Relaxed crystal structures

SmAg6In (Fm-3m), relaxed in r2SCAN:
{"group": "Fm-3m", "cell": {"a": 8.553}, "sites": [["Sm", "4a", 0, 0, 0], ["In", "4b", 0.5, 0.5, 0.5], ["Ag", "24d", 0, 0.25, 0.25]]}

SmAg4In3 (Im-3m), relaxed in r2SCAN:
{"group": "Im-3m", "cell": {"a": 7.034}, "sites": [["Sm", "2a", 0, 0, 0], ["In", "6b", 0, 0.5, 0.5], ["Ag", "8c", 0.25, 0.25, 0.25]]}

SmPd2In (Fm-3m), relaxed in r2SCAN:
{"group": "Fm-3m", "cell": {"a": 6.834}, "sites": [["Sm", "4a", 0, 0, 0], ["In", "4b", 0.5, 0.5, 0.5], ["Pd", "8c", 0.25, 0.25, 0.25]]}

SmPd6In (Fm-3m), relaxed in r2SCAN:
{"group": "Fm-3m", "cell": {"a": 8.13}, "sites": [["Sm", "4a", 0, 0, 0], ["In", "4b", 0.5, 0.5, 0.5], ["Pd", "24d", 0, 0.25, 0.25]]}

SmRh6InB2 (Fm-3m), relaxed in r2SCAN:
{"group": "Fm-3m", "cell": {"a": 8.318}, "sites": [["Sm", "4a", 0, 0, 0], ["In", "4b", 0.5, 0.5, 0.5], ["B", "8c", 0.25, 0.25, 0.25], ["Rh", "24d", 0, 0.25, 0.25]]}

SmRh6Be2In (Fm-3m), relaxed in r2SCAN:
{"group": "Fm-3m", "cell": {"a": 8.413}, "sites": [["Sm", "4a", 0, 0, 0], ["In", "4b", 0.5, 0.5, 0.5], ["Be", "8c", 0.25, 0.25, 0.25], ["Rh", "24d", 0, 0.25, 0.25]]}
